Relaxed structures: Pt3Mg on amorphous HfO2

The learned potential PET-MAD made the oxide and the electrode by melting and quenching. DFT then relaxed the atoms toward forces of 0.1 eV/Å.

A periodic stack of oxide and electrode (Hf42Mg18O84Pt53), relaxed in r2SCAN:
197
Lattice="10.5 0 0 0 10.5 0 0 0 26.5617" pbc="T T T"
O 3.312 1.46 0.043
O 3.984 4.281 0.045
Hf 7.888 7.058 0.144
Hf 0.464 8.079 0.07
Hf 6.001 4.12 0.264
Hf 1.258 1.357 0.395
Hf 2.235 5.219 0.576
Hf 4.758 0.185 0.72
Hf 7.839 1.363 0.753
O 9.921 2.364 0.756
O 8.262 5.196 0.947
O 1.368 9.789 0.998
O 5.781 2.212 1.145
O 9.461 7.845 1.384
O 9.097 0.041 1.528
O 1.655 7.204 1.499
O 0.431 4.62 1.706
O 6.551 10.304 1.989
O 7.21 7.237 2.136
O 4.101 9.142 2.168
O 1.449 1.99 2.298
O 5.922 4.574 2.283
O 7.985 2.68 2.433
O 2.826 5.133 2.486
Hf 8.316 9.072 2.56
Hf 2.22 8.8 2.656
Hf 10.017 2.924 2.812
O 4.272 1.099 2.888
Hf 7.579 5.463 3.052
Hf 5.879 2.65 3.161
Hf 1.182 5.47 3.451
O 9.451 4.775 3.715
Hf 5.391 9.985 3.731
O 1.79 10.382 3.839
Hf 2.591 1.911 3.935
O 9.654 9.086 4.136
O 9.636 1.574 4.238
O 1.292 3.551 4.223
O 1.539 7.442 4.173
O 7.031 8.974 4.211
O 6.512 1.125 4.413
O 4.3 3.04 4.45
O 6.97 3.827 4.676
O 7.932 6.56 4.775
Hf 0.186 0.086 5.148
O 4.371 8.952 5.089
O 5.277 5.889 5.445
O 1.574 1.574 5.741
Hf 7.944 1.94 5.66
O 0.624 5.419 5.703
Hf 8.229 8.565 5.751
Hf 9.041 5.337 5.939
Hf 5.149 4.017 6.052
O 8.738 0.076 6.18
O 9.465 3.294 6.204
Hf 1.142 7.413 6.213
Hf 4.842 7.52 6.368
Hf 1.141 3.439 6.47
O 3.075 3.983 6.516
O 2.968 6.867 6.607
O 9.588 7.276 6.557
O 0.952 9.372 6.599
O 6.381 2.47 6.809
O 6.689 8.26 6.966
Mg 3.016 5.356 7.92
Pt 8.09 4.98 8.461
Mg 1.39 9.77 8.498
Mg 6.326 2.575 8.727
Mg 7.029 7.578 8.74
Pt 5.526 5.116 8.765
Pt 0.592 4.61 8.998
Pt 1.325 2.087 9.238
Pt 1.601 7.08 9.322
Pt 4.285 7.384 9.347
Pt 9.144 2.771 9.533
Pt 3.429 0.523 9.57
Pt 3.759 3.169 9.55
Pt 9.496 6.698 9.798
Pt 10.033 0.327 10.022
Pt 7.469 0.779 10.091
Pt 8.176 8.892 10.69
Pt 5.523 9.354 10.703
Mg 3.114 5.326 10.983
Pt 2.9 8.857 10.986
Pt 5.315 1.605 11.142
Pt 6.326 6.744 11.129
Pt 0.289 8.61 11.091
Mg 8.389 4.697 11.287
Pt 5.559 4.218 11.418
Pt 0.417 3.467 11.628
Mg 1.932 1.135 11.675
Pt 0.753 6.119 11.88
Pt 8.78 1.917 12.164
Pt 8.811 7.247 12.663
Pt 6.787 10.498 12.794
Mg 9.467 10.009 12.861
Pt 4.12 10.293 12.955
Pt 3.799 2.627 13.085
Pt 2.968 7.147 13.083
Pt 1.54 9.457 13.245
Mg 6.583 2.718 13.409
Pt 5.716 7.95 13.424
Mg 4.457 5.147 13.647
Pt 7.08 5.358 13.551
Pt 1.899 4.418 13.724
Pt 9.751 4.899 13.743
Mg 0.012 2.278 14.186
Pt 2.274 1.034 14.578
Mg 0.531 7.205 14.592
Pt 8.18 1.056 14.795
Pt 8.035 8.866 14.773
Pt 5.133 1.145 15.135
Mg 3.875 8.951 15.108
Pt 0.051 10.157 15.272
Pt 8.306 3.691 15.591
Pt 5.595 6.364 15.591
Pt 5.571 3.743 15.686
Pt 8.472 6.356 15.657
Pt 2.776 5.917 15.83
Pt 3.068 3.154 15.944
Pt 0.566 4.014 16.178
Pt 1.786 8.375 16.725
Pt 3.097 0.451 17.014
Pt 9.641 1.897 16.962
Pt 6.951 1.833 17.065
Pt 9.634 8.305 17.09
Pt 4.237 7.731 17.274
Pt 6.986 7.928 17.253
Pt 5.561 10.079 17.26
Mg 6.95 5.002 17.593
Mg 0.654 6.12 17.695
Pt 0.604 0.032 17.893
Mg 1.741 2.589 18.181
Mg 8.136 10.193 18.282
Mg 3.578 9.148 19.387
O 6.72 5.271 19.532
O 0.323 6.301 19.592
Hf 6.615 7.34 19.855
Hf 10.254 8.33 19.901
O 8.122 8.823 20.004
O 2.087 2.495 20.137
O 1.659 9.006 20.055
O 4.741 7.795 20.325
Hf 1.521 0.503 20.503
O 3.621 0.265 20.612
O 9.964 10.365 20.692
O 7.052 1.684 20.794
Hf 7.097 3.704 20.875
O 8.978 4.341 20.977
O 4.924 3.162 21.265
Hf 0.144 5.354 21.38
O 6.137 9.756 21.42
Hf 8.101 0.005 21.598
O 2.34 5.442 21.571
O 9.847 7.344 21.666
Hf 5.055 1.041 21.836
Hf 2.949 3.519 21.764
O 6.688 6.854 21.875
O 0.88 3.361 22.262
Hf 4.881 8.34 22.302
O 1.333 0.383 22.518
O 8.983 1.601 22.696
O 7.06 4.049 22.899
O 2.847 8.146 22.886
O 4.259 10.11 23.138
O 3.52 1.981 23.161
O 8.576 9.268 23.153
O 6.693 0.796 23.39
O 0.469 5.993 23.365
Hf 0.214 2.002 23.468
Hf 6.598 5.882 23.58
Hf 2.442 6.249 23.581
O 4.62 6.501 23.592
Hf 9.735 7.641 23.706
O 3.012 4.345 23.805
Hf 2.432 9.916 23.942
O 6.072 8.337 24.018
Hf 7.632 2.417 24.226
O 9.624 3.365 24.515
O 8.322 6.346 24.461
O 0.918 8.521 24.611
Hf 7.395 9.758 24.844
O 5.585 3.131 24.938
O 1.277 0.933 24.963
Hf 3.611 2.906 25.042
O 8.594 0.882 25.338
Hf 4.789 7.643 25.491
O 9.002 8.485 25.596
O 2.944 6.617 25.656
O 6.132 5.97 25.816
O 3.815 9.399 25.761
O 6.271 0.504 26.033
O 1.504 3.474 26.143
O 0.192 6.086 26.103
O 7.764 3.222 26.151
Hf 9.804 4.215 26.335
O 6.447 8.47 26.447

A periodic stack of oxide and electrode (Hf42Mg18O84Pt53), relaxed in r2SCAN:
197
Lattice="10.5 0 0 0 10.5 0 0 0 26.278" pbc="T T T"
Hf 2.766 1.548 0.154
O 9.581 10.404 0.152
O 1.46 5.644 0.399
O 8.418 3.083 0.466
Hf 5.811 6.666 0.517
Hf 6.435 2.543 0.618
Hf 5.367 10.026 0.563
O 1.23 8.241 0.815
O 4.153 8.344 0.831
O 3.993 5.888 0.939
O 6.823 8.496 0.925
O 9.323 7.976 1.25
O 4.611 1.454 1.273
O 9.701 5.063 1.349
O 1.919 0.305 1.494
Hf 10.292 3.13 1.521
O 7.31 5.931 1.709
Hf 0.02 9.734 1.782
O 1.811 2.931 1.995
Hf 0.342 6.618 1.979
O 5.533 3.822 2.081
Hf 3.568 4.193 2.111
O 10.202 1.325 2.386
O 7.099 1.923 2.613
O 5.539 9.961 2.593
Hf 7.744 7.95 2.76
O 2.187 7.345 2.915
O 8.667 9.851 2.876
Hf 3.916 8.585 3.037
O 5.613 7.44 3.129
Hf 7.179 4.253 3.322
Hf 1.951 1.227 3.384
O 0.859 5.191 3.545
O 3.603 2.588 3.64
O 9.089 3.348 3.622
O 9.463 7.11 3.578
Hf 5.286 1.257 3.664
Hf 8.635 1.149 3.8
O 3.751 5.165 3.822
O 0.759 9.926 3.823
O 3.505 10.459 3.78
O 7.302 5.869 4.453
O 6.013 3.344 4.607
Hf 2.277 6.392 4.722
O 6.892 0.582 4.829
O 0.868 2.066 4.813
O 7.449 8.381 4.789
O 3.784 7.764 4.916
Hf 0.335 3.935 5.053
Hf 5.735 7.104 5.257
Hf 4.173 3.7 5.463
Hf 8.926 6.882 5.575
O 0.732 7.452 5.573
O 4.508 1.522 5.683
O 2.131 4.56 5.734
O 9.261 0.558 5.773
Hf 0.511 9.49 5.777
O 9.481 5.011 6.059
O 4.976 5.464 6.134
O 2.369 9.798 6.247
Hf 7.599 9.821 6.271
O 9.252 8.643 6.529
O 5.558 9.028 6.511
Hf 4.097 10.484 6.816
O 7.103 6.899 6.889
Mg 6.209 5.216 7.689
Mg 9.529 1.485 7.821
Pt 1.803 1.49 7.945
Pt 9.352 4.142 7.98
Pt 3.873 3.151 8.08
Pt 6.497 2.594 8.195
Mg 6.117 8.16 8.344
Pt 1.422 4.028 8.547
Pt 8.319 9.742 9.127
Pt 5.793 0.208 9.213
Pt 0.516 10.034 9.155
Pt 3.609 5.402 9.323
Pt 3.158 10.236 9.293
Pt 8.347 6.954 9.396
Mg 0.692 6.369 9.553
Pt 7.646 4.362 9.979
Pt 7.972 1.657 10.238
Pt 5.86 6.328 10.193
Pt 10.136 3.25 10.323
Mg 5.08 3.253 10.409
Pt 1.869 1.788 10.614
Pt 4.763 8.681 10.735
Pt 2.06 8.407 10.778
Pt 9.875 8.355 10.937
Pt 1.972 4.401 11.255
Pt 4.261 0.691 11.512
Mg 10.143 0.58 11.585
Mg 6.995 9.914 11.637
Mg 8.571 6.15 11.906
Pt 3.731 6.366 11.875
Pt 0.923 6.578 12.31
Pt 8.452 3.478 12.399
Pt 6.372 1.936 12.528
Pt 5.864 4.737 12.458
Pt 6.225 7.487 12.709
Pt 3.735 2.994 12.877
Pt 2.1 0.833 13.056
Mg 0.68 3.133 13.088
Pt 0.705 9.062 13.2
Pt 8.611 8.587 13.336
Mg 3.632 8.672 13.349
Pt 2.402 5.107 13.95
Pt 4.826 0.514 14.173
Mg 7.837 0.86 14.407
Pt 7.6 5.481 14.365
Mg 10.123 6.315 14.58
Pt 4.829 6.386 14.694
Pt 0.02 0.886 14.757
Mg 5.656 3.423 14.762
Pt 9.271 3.369 14.793
Pt 6.594 8.943 14.966
Mg 2.81 2.19 15.232
Pt 2.158 9.877 15.334
Pt 2.053 7.147 15.742
Pt 10.209 8.797 15.689
Pt 0.868 4.654 16.219
Pt 4.301 8.645 16.153
Pt 8.103 7.24 16.336
Pt 3.507 4.909 16.431
Pt 5.81 0.414 16.654
Pt 7.416 2.5 16.711
Pt 8.49 0.027 16.786
Pt 6.197 5.149 16.753
Pt 10.23 2.285 17.038
Pt 8.822 4.819 17.088
Pt 4.84 2.781 17.205
Mg 3.28 0.327 17.574
Pt 2.22 2.845 17.6
Mg 0.092 6.887 17.608
Mg 6.426 8.715 18.138
Mg 8.64 2.302 18.994
O 2.74 0.307 19.45
O 10.346 6.423 19.506
O 7.398 7.574 19.603
O 7.515 3.755 19.678
Hf 8.315 5.73 19.681
Hf 1.317 1.748 19.89
O 5.552 9.612 19.954
O 9.862 1.562 20.417
O 1.675 3.661 20.393
Hf 4.187 0.304 20.828
O 4.669 2.468 20.864
Hf 0.934 5.538 21.001
Hf 6.938 8.72 21.214
O 8.967 9.428 21.231
Hf 6.358 3.603 21.273
O 9.464 5.002 21.306
O 6.888 5.532 21.39
O 2.986 5.61 21.507
O 2.353 1.484 21.723
O 3.137 9.192 21.837
Hf 3.113 3.462 21.964
O 6.907 0.148 22.074
Hf 8.91 0.794 22.072
O 1.075 7.263 22.149
O 7.792 2.63 22.213
O 5.341 7.627 22.254
Hf 3.31 7.288 22.652
O 8.045 7.638 22.685
Hf 10.022 8.401 22.716
O 4.977 4.324 22.771
O 0.939 4.416 22.849
O 4.557 0.577 22.881
Hf 9.316 4.02 23.035
O 0.273 10.269 23.011
Hf 6.646 6.387 23.337
O 9.959 2.186 23.374
Hf 2.837 10.319 23.567
O 2.935 3.139 23.942
O 7.661 4.721 23.95
O 8.401 0.166 24.114
Hf 6.238 0.578 24.065
O 2.858 8.432 24.344
O 2.715 5.892 24.399
O 9.8 8.25 24.629
Hf 10.285 0.883 24.828
Hf 4.665 4.224 24.764
O 5.133 6.331 24.76
O 6.245 9.233 24.827
O 5.753 2.471 24.864
Hf 1.474 4.391 24.906
O 9.969 4.801 24.867
O 1.687 0.488 25.05
O 4.087 0.296 25.344
O 7.56 6.885 25.381
Hf 8.23 8.932 25.643
O 0.649 2.569 25.973
Hf 8.32 5.096 26.05
O 6.261 4.567 26.126
Hf 2.668 7.231 26.113
O 6.91 0.662 26.243
O 3.332 3.562 26.272

A periodic stack of oxide and electrode (Hf42Mg18O84Pt53), relaxed in r2SCAN:
197
Lattice="10.5 0 0 0 10.5 0 0 0 25.3544" pbc="T T T"
Hf 0.675 3.817 0.064
O 5.626 4.228 0.074
O 2.707 1.56 0.163
O 2.773 4.388 0.223
O 9.254 7.839 0.178
O 7.084 9.231 0.215
O 4.447 9.539 0.244
Hf 1.1 0.211 0.296
O 9.502 0.455 0.439
O 7.845 5.77 0.569
Hf 4.322 5.646 0.671
Hf 7.66 3.815 0.763
O 2.865 7.202 0.826
Hf 0.647 7.323 1.012
O 5.299 1.696 1.262
O 9.566 3.076 1.313
Hf 7.475 7.647 1.317
Hf 3.398 2.829 1.573
O 5.455 7.22 1.568
O 2.277 9.558 1.798
O 1.505 3.382 2.122
Hf 4.067 8.713 2.105
O 0.807 0.795 2.249
Hf 9.394 1.34 2.348
O 4.252 4.658 2.426
O 7.266 3.243 2.636
O 0.107 5.817 2.604
O 0.114 8.33 2.643
O 7.606 0.523 2.9
O 8.158 8.29 3.025
O 4.906 10.222 3.051
Hf 5.911 1.716 3.194
O 3.924 2.378 3.476
Hf 1.282 9.688 3.605
Hf 0.686 4.165 3.823
O 9.507 2.77 3.962
O 7.542 5.973 4.046
O 3.17 8.352 3.961
Hf 9.636 7.03 4.072
O 9.9 0.109 4.164
Hf 4.174 4.36 4.46
O 2.288 5.215 4.584
Hf 7.714 9.702 4.568
O 5.992 3.298 4.745
Hf 7.963 4.11 4.702
O 2.47 0.273 4.901
O 6.028 8.625 4.943
O 6.152 0.687 5.048
O 9.821 5.158 5.035
O 4.71 6.16 5.139
O 0.825 7.868 5.054
Hf 4.375 9.873 5.068
O 1.095 2.775 5.351
O 8.492 7.926 5.564
Hf 9.75 1.482 5.72
Hf 2.611 7.05 5.658
Hf 6.593 6.819 5.776
O 8.051 2.539 6.152
O 3.93 3.225 6.188
O 8.549 10.43 6.269
Hf 2.437 1.742 6.439
Hf 5.904 2.138 6.549
O 7.196 5.009 6.459
O 3.675 8.594 6.541
O 4.301 0.704 6.685
O 0.67 0.783 6.956
Mg 9.137 8.827 7.242
Pt 2.838 4.56 7.768
Mg 0.131 4.777 8.024
Pt 4.271 6.965 7.984
Mg 4.32 9.792 8.136
Mg 7.256 4.875 8.397
Pt 1.458 6.923 8.426
Pt 6.66 8.085 8.355
Mg 0.736 0.611 8.84
Pt 6.677 0.329 8.997
Pt 5.556 2.804 9.031
Pt 9.254 6.923 8.992
Pt 2.837 2.217 9.243
Pt 8.09 2.364 9.789
Pt 4.675 5.187 9.802
Pt 0.224 2.872 9.853
Pt 0.29 8.898 9.886
Pt 2.798 9.975 10.237
Pt 2.05 4.806 10.284
Pt 8.185 9.008 10.428
Pt 6.894 6.564 10.458
Pt 9.06 4.794 10.602
Pt 3.109 7.351 10.583
Pt 5.355 9.11 10.66
Mg 4.801 1.193 10.975
Pt 9.779 0.664 11.187
Mg 6.559 4.025 11.303
Mg 0.448 6.73 11.32
Mg 1.875 1.492 11.677
Pt 3.761 3.545 11.95
Pt 7.228 0.515 11.963
Pt 4.966 6.114 12.307
Pt 0.656 3.815 12.363
Pt 1.182 9.496 12.417
Pt 8.632 6.605 12.522
Pt 8.609 2.879 12.628
Mg 3.672 8.433 12.848
Pt 6.569 8.336 12.876
Pt 2.335 5.995 12.958
Pt 9.128 9.268 13.118
Pt 5.928 2.535 13.324
Pt 4.988 0.054 13.43
Mg 10.261 1.175 13.876
Pt 6.859 4.944 13.855
Pt 2.239 2.502 14.032
Pt 0.266 7.329 14.146
Mg 9.598 4.824 14.241
Mg 4.184 4.428 14.498
Mg 7.303 0.007 14.644
Pt 2.6 10.287 14.601
Pt 5.317 6.946 14.79
Pt 8.2 7.494 15.038
Pt 2.735 7.706 15.134
Pt 7.82 2.844 15.257
Pt 4.42 1.754 15.433
Pt 1.536 5.271 15.388
Pt 4.973 9.345 16.036
Pt 10.206 9.254 15.999
Pt 1.044 1.234 16.149
Pt 8.062 5.186 16.507
Pt 9.025 1.04 16.619
Pt 10.269 3.59 16.553
Pt 2.634 3.353 16.684
Pt 4.05 5.799 16.801
Mg 10.217 6.649 16.765
Pt 6.363 1.129 17.015
Pt 7.57 9.294 16.985
Pt 6.349 6.998 17.232
Mg 5.864 3.789 17.259
Mg 3.357 0.333 17.434
O 0.662 6.763 18.471
O 1.87 10.227 18.604
Hf 1.51 4.969 18.756
Hf 0.277 8.986 18.77
O 3.738 1.698 18.914
O 3.37 5.59 18.908
Mg 9.46 2.209 18.977
O 8.773 8.238 19.207
O 6.004 4.019 19.388
Hf 5.228 5.984 19.515
O 9.838 0.17 19.576
O 7.587 1.631 19.648
O 1.012 2.861 19.559
Hf 7.863 10.068 19.744
O 9.284 3.991 19.923
Hf 5.54 1.906 19.954
Hf 2.165 1.172 20.057
O 5.822 10.38 20.223
O 4.999 7.776 20.635
O 0.296 8.217 20.714
O 7.079 6.178 20.754
O 1.637 5.078 20.858
Hf 8.964 7.327 21.024
Hf 7.66 4.143 21.086
O 2.365 9.692 21.05
Hf 4.349 9.568 21.324
O 3.863 1.224 21.381
Hf 0.235 3.614 21.459
O 4.495 5.468 21.502
O 7.994 8.99 21.567
O 6.218 2.746 21.683
O 1.375 1.89 21.864
O 9.278 5.377 22.005
O 9.021 2.638 22.14
Hf 5.757 6.825 22.456
Hf 0.961 8.97 22.477
Hf 2.727 5.371 22.55
O 2.252 7.376 22.85
O 6.881 4.864 23.027
O 9.854 7.652 22.981
O 4.917 8.747 23.04
O 3.71 3.58 23.16
O 10.055 10.297 23.247
Hf 2.79 1.722 23.33
O 1.166 4.248 23.261
Hf 5.654 3.291 23.541
O 7.485 0.285 23.617
O 7.407 7.295 23.567
O 2.507 10.175 23.568
O 4.836 1.358 23.807
Hf 9.056 1.669 23.872
Hf 8.469 9.063 23.879
Hf 8.969 5.918 24.011
O 4.353 6.426 24.031
O 0.609 1.956 24.445
Hf 3.311 8.349 24.391
O 9.158 3.897 24.469
O 7.203 2.298 24.817
O 1.195 8.729 24.929
Hf 5.963 0.429 25.121
O 0.247 5.781 25.158

A periodic stack of oxide and electrode (Hf42Mg18O84Pt53), relaxed in r2SCAN:
197
Lattice="10.5 0 0 0 10.5 0 0 0 26.1275" pbc="T T T"
Hf 3.171 9.373 0.026
Hf 8.216 4.578 0.104
Hf 8.209 9.578 0.224
Hf 5.867 1.94 0.259
Hf 5.503 6.84 0.348
O 1.881 0.528 0.568
O 9.751 8.241 0.616
O 4.407 0.26 0.941
O 1.499 5.643 1.083
O 6.702 8.5 1.067
O 1.743 8.253 1.206
O 6.985 0.569 1.293
O 7.481 3.001 1.312
O 6.974 5.765 1.323
O 4.081 5.576 1.414
O 2.362 3.246 1.505
O 4.223 8.162 1.584
O 10.294 2.37 1.847
O 9.455 5.065 1.755
O 4.771 2.585 1.867
O 9.301 10.405 1.897
Hf 2.83 1.244 2.232
Hf 2.791 6.92 2.438
Hf 5.694 9.796 2.448
Hf 0.654 4.102 2.495
Hf 0.016 8.842 2.492
Hf 8.379 1.649 2.591
Hf 4.334 4.143 2.999
O 1.439 10.324 2.987
Hf 7.875 5.653 3.141
O 8.841 7.506 3.226
O 0.952 7.167 3.346
O 4.099 0.153 3.492
O 2.464 4.935 3.514
O 5.74 5.42 3.58
O 6.998 0.513 3.73
O 8.437 3.816 3.814
O 1.839 2.188 3.873
O 5.592 8.592 4.087
O 3.336 7.134 4.449
O 10.101 9.436 4.483
O 9.257 1.464 4.671
O 4.272 3.211 4.745
O 0.285 4.541 4.673
Hf 0.82 0.534 4.78
Hf 1.422 6.281 5.111
O 7.482 6.461 5.122
Hf 5.421 6.764 5.197
Hf 8.866 7.978 5.215
Hf 4.244 9.791 5.378
Hf 2.373 3.31 5.624
Hf 9.236 3.283 5.638
O 2.34 10.228 5.741
Hf 7.374 0.652 5.755
O 7.232 2.761 5.835
O 5.39 0.741 6.117
O 7.745 9.255 6.119
O 0.649 2.244 6.221
O 0.015 7.26 6.174
O 2.349 5.159 6.424
O 5.143 5.175 6.444
Hf 5.392 3.138 6.641
O 4.845 8.19 6.557
O 3.468 2.79 7.13
Mg 3.716 5.328 7.857
Mg 0.285 1.869 8.131
Mg 0.049 7.875 8.065
Mg 5.691 8.222 8.305
Pt 8.07 1.273 8.438
Pt 8.831 3.74 8.473
Pt 6.114 3.59 9.166
Pt 8.156 8.287 9.426
Pt 9.97 10.172 9.367
Pt 9.563 5.963 9.517
Pt 1.688 6.285 9.498
Pt 6.729 6.083 9.745
Pt 0.966 3.808 9.79
Pt 6.43 10.268 9.834
Pt 4.173 6.903 10.038
Pt 3.932 9.614 10.011
Pt 1.76 0.997 10.125
Pt 4.274 1.704 10.135
Pt 1.497 8.783 10.113
Pt 3.581 4.27 10.2
Pt 9.677 1.907 10.835
Pt 7.029 1.927 11.168
Pt 6.054 8.206 11.672
Pt 9.658 4.337 11.825
Pt 8.567 6.87 11.755
Mg 8.42 9.89 11.767
Pt 6.938 4.507 11.933
Mg 1.359 5.881 12.002
Mg 1.823 2.835 12.068
Pt 3.172 8.258 12.243
Mg 4.863 0.147 12.28
Pt 4.743 2.908 12.449
Mg 4.571 5.878 12.427
Pt 0.526 0.432 12.524
Pt 0.273 8.253 12.465
Pt 6.855 6.821 13.813
Pt 2.902 1.378 13.923
Mg 6.779 1.805 13.887
Pt 3.037 4.313 14.047
Pt 6.835 9.534 13.999
Pt 8.373 4.059 14.13
Pt 0.457 4.313 14.121
Pt 2.291 6.867 14.29
Pt 9.474 9.528 14.347
Pt 5.717 4.399 14.43
Mg 9.665 6.725 14.376
Pt 1.659 9.509 14.45
Mg 9.902 1.838 14.489
Pt 4.251 9.261 14.475
Mg 4.666 6.751 15.486
Pt 4.278 2.652 15.818
Pt 1.424 2.648 16.126
Pt 7.664 5.662 16.149
Pt 5.611 0.448 16.152
Pt 8.195 0.398 16.241
Pt 7.933 8.253 16.167
Pt 7.277 2.849 16.34
Pt 2.954 0.404 16.548
Pt 1.499 5.421 16.466
Pt 0.313 0.141 16.588
Pt 9.699 4.102 16.626
Pt 1.724 8.154 16.761
Pt 5.304 4.668 17.164
Pt 4.382 8.853 17.325
Mg 9.87 6.87 17.558
Mg 3.018 3.609 17.914
Pt 3.477 6.42 17.945
Pt 6.235 7.062 17.886
Mg 10.147 2.212 18.419
Mg 6.45 10.247 18.501
Mg 7.592 4.422 18.58
Hf 0.697 9.628 18.959
O 10.368 7.754 19.278
O 1.05 1.409 19.628
O 4.762 0.351 19.836
O 3.351 3.185 19.809
O 2.462 9.579 19.88
O 7.369 0.733 19.959
Hf 4.274 8.659 20.009
O 6.699 3.47 20.13
O 8.354 5.601 20.119
O 6.42 8.784 20.225
Hf 2.946 1.194 20.288
O 9.474 2.848 20.322
O 9.84 10.241 20.339
Hf 3.426 5.063 20.673
O 4.688 6.724 20.729
Hf 6.751 6.832 20.79
Hf 5.929 1.775 20.928
O 1.608 5.674 20.897
Hf 10.428 6.755 21.012
Hf 8.085 9.799 21.197
Hf 8.216 3.991 21.477
Hf 10.462 1.593 21.566
O 8.539 7.759 21.634
O 1.834 0.597 21.934
O 4.077 1.738 21.986
O 0.732 8.124 22.159
O 3.805 9.018 22.176
O 6.555 0.229 22.381
O 4.189 4.512 22.407
O 6.929 5.437 22.404
O 1.305 3.022 22.504
O 9.643 5.439 22.486
O 9.069 0.422 22.588
O 6.714 2.808 22.564
O 6.32 7.881 22.798
O 9.251 2.883 22.967
Hf 1.944 9.372 23.047
Hf 2.742 1.855 23.599
Hf 8.081 6.953 23.631
Hf 5.317 9.438 23.552
Hf 7.764 1.445 23.775
Hf 0.228 4.234 23.818
Hf 5.59 4.434 23.809
O 1.011 0.672 24.184
O 3.491 10.457 24.289
O 8.148 8.664 24.567
O 1.617 5.511 24.669
O 1.774 8.374 24.83
O 6.291 0.491 24.888
O 4.267 2.902 24.919
O 6.898 5.881 24.95
O 1.693 2.981 25.037
O 6.949 3.214 25.037
O 9.507 6.049 25.015
O 4.447 5.518 25.124
O 4.766 8.352 25.193
O 8.977 0.842 25.411
O 9.804 3.471 25.471
Hf 0.303 1.605 25.884
Hf 2.89 4.452 25.92
Hf 0.651 7.005 25.862
